Relaxed crystal structures

TaSb3O8 (Pc), relaxed in r2SCAN+rVV10:
{"group": "Pc", "cell": {"a": 4.868, "b": 5.483, "c": 12.761, "beta": 112.26}, "sites": [["Ta", "2a", 0, 0.1223, 0], ["Sb", "2a", 0.289, 0.2204, 0.7516], ["Sb", "2a", 0.5067, 0.3781, 0.5031], ["Sb", "2a", 0.7093, 0.2747, 0.2521], ["O", "2a", 0.1611, 0.4016, 0.9542], ["O", "2a", 0.2437, 0.1004, 0.4509], ["O", "2a", 0.3241, 0.1018, 0.1602], ["O", "2a", 0.4967, 0.3967, 0.6621], ["O", "2a", 0.5086, 0.4324, 0.3481], ["O", "2a", 0.6854, 0.0682, 0.8499], ["O", "2a", 0.7566, 0.3291, 0.0579], ["O", "2a", 0.8571, 0.17, 0.5605]]}

NbSb3O8 (Pc), relaxed in r2SCAN+rVV10:
{"group": "Pc", "cell": {"a": 4.864, "b": 5.49, "c": 12.772, "beta": 112.25}, "sites": [["Nb", "2a", 0, 0.126, 0], ["Sb", "2a", 0.2834, 0.214, 0.75], ["Sb", "2a", 0.5146, 0.3768, 0.5069], ["Sb", "2a", 0.7105, 0.2769, 0.2557], ["O", "2a", 0.1651, 0.4037, 0.9593], ["O", "2a", 0.2497, 0.0992, 0.4561], ["O", "2a", 0.3271, 0.1035, 0.1643], ["O", "2a", 0.5002, 0.3951, 0.6655], ["O", "2a", 0.5126, 0.4314, 0.3524], ["O", "2a", 0.6866, 0.0677, 0.8529], ["O", "2a", 0.7593, 0.3279, 0.0617], ["O", "2a", 0.8667, 0.1706, 0.5658]]}

Bi3NbO8 (Pc), relaxed in r2SCAN+rVV10:
{"group": "Pc", "cell": {"a": 5.037, "b": 5.668, "c": 12.846, "beta": 113.58}, "sites": [["Nb", "2a", 0, 0.1454, 0], ["Bi", "2a", 0.272, 0.2201, 0.7522], ["Bi", "2a", 0.5013, 0.3526, 0.5012], ["Bi", "2a", 0.732, 0.2683, 0.2546], ["O", "2a", 0.141, 0.4053, 0.9428], ["O", "2a", 0.2091, 0.0837, 0.4319], ["O", "2a", 0.3274, 0.1007, 0.1497], ["O", "2a", 0.5097, 0.3882, 0.6649], ["O", "2a", 0.4884, 0.4264, 0.3403], ["O", "2a", 0.6858, 0.0629, 0.8547], ["O", "2a", 0.7722, 0.3396, 0.0587], ["O", "2a", 0.8721, 0.1494, 0.5659]]}

NbAs3O8 (Pc), relaxed in r2SCAN+rVV10:
{"group": "Pc", "cell": {"a": 4.677, "b": 5.246, "c": 12.445, "beta": 110.94}, "sites": [["Nb", "2a", 0, 0.1267, 0], ["As", "2a", 0.322, 0.1897, 0.755], ["As", "2a", 0.5222, 0.3746, 0.5019], ["As", "2a", 0.6739, 0.3132, 0.251], ["O", "2a", 0.1939, 0.4164, 0.9665], ["O", "2a", 0.2714, 0.1096, 0.4637], ["O", "2a", 0.3319, 0.1113, 0.1726], ["O", "2a", 0.4922, 0.3906, 0.6711], ["O", "2a", 0.5159, 0.4226, 0.3568], ["O", "2a", 0.6922, 0.086, 0.8508], ["O", "2a", 0.7519, 0.35, 0.0617], ["O", "2a", 0.8417, 0.1711, 0.5625]]}

Bi3TaO8 (Pc), relaxed in r2SCAN+rVV10:
{"group": "Pc", "cell": {"a": 5.019, "b": 5.658, "c": 12.872, "beta": 113.34}, "sites": [["Ta", "2a", 0, 0.1387, 0], ["Bi", "2a", 0.2724, 0.2208, 0.7532], ["Bi", "2a", 0.4993, 0.358, 0.5008], ["Bi", "2a", 0.7305, 0.2694, 0.2533], ["O", "2a", 0.1381, 0.4047, 0.942], ["O", "2a", 0.2122, 0.083, 0.4335], ["O", "2a", 0.3254, 0.1028, 0.15], ["O", "2a", 0.51, 0.3873, 0.6648], ["O", "2a", 0.4862, 0.4268, 0.3398], ["O", "2a", 0.6849, 0.064, 0.8539], ["O", "2a", 0.7704, 0.3366, 0.0589], ["O", "2a", 0.8703, 0.1513, 0.5639]]}

NbSbAs2O8 (Pc), no spin, relaxed in r2SCAN+rVV10:
{"group": "Pc", "cell": {"a": 4.828, "b": 5.398, "c": 12.687, "beta": 111.96}, "sites": [["Nb", "2a", 0, 0.1324, 0], ["As", "2a", 0.3326, 0.1747, 0.7526], ["Sb", "2a", 0.5286, 0.3681, 0.5103], ["As", "2a", 0.6751, 0.3163, 0.2574], ["O", "2a", 0.1741, 0.4184, 0.9659], ["O", "2a", 0.2715, 0.083, 0.4626], ["O", "2a", 0.349, 0.1145, 0.1734], ["O", "2a", 0.5066, 0.3845, 0.6742], ["O", "2a", 0.5115, 0.4217, 0.3528], ["O", "2a", 0.6939, 0.0808, 0.8527], ["O", "2a", 0.766, 0.334, 0.0662], ["O", "2a", 0.8828, 0.1622, 0.5696]]}

NbSb2AsO8 (Pc), no spin, relaxed in r2SCAN+rVV10:
{"group": "Pc", "cell": {"a": 4.739, "b": 5.346, "c": 12.446, "beta": 110.93}, "sites": [["Nb", "2a", 0, 0.1164, 0], ["Sb", "2a", 0.2804, 0.2296, 0.755], ["As", "2a", 0.5077, 0.3841, 0.5032], ["Sb", "2a", 0.711, 0.2748, 0.2481], ["O", "2a", 0.1894, 0.397, 0.9594], ["O", "2a", 0.2497, 0.1274, 0.457], ["O", "2a", 0.3124, 0.1016, 0.1634], ["O", "2a", 0.4869, 0.4012, 0.6581], ["O", "2a", 0.517, 0.4299, 0.3564], ["O", "2a", 0.6875, 0.0781, 0.8489], ["O", "2a", 0.7506, 0.3437, 0.0574], ["O", "2a", 0.8221, 0.1763, 0.5571]]}

NbAs3O8 (Pc), relaxed in r2SCAN:
{"group": "Pc", "cell": {"a": 4.704, "b": 5.259, "c": 12.699, "beta": 111.57}, "sites": [["Nb", "2a", 0, 0.1276, 0], ["As", "2a", 0.323, 0.1881, 0.7537], ["As", "2a", 0.5228, 0.3739, 0.4983], ["As", "2a", 0.6687, 0.3169, 0.2523], ["O", "2a", 0.2003, 0.4136, 0.9678], ["O", "2a", 0.2673, 0.1128, 0.4657], ["O", "2a", 0.3343, 0.1096, 0.1725], ["O", "2a", 0.4925, 0.3915, 0.6745], ["O", "2a", 0.5073, 0.4159, 0.3556], ["O", "2a", 0.6915, 0.0908, 0.8528], ["O", "2a", 0.758, 0.3565, 0.0596], ["O", "2a", 0.8364, 0.1667, 0.5602]]}
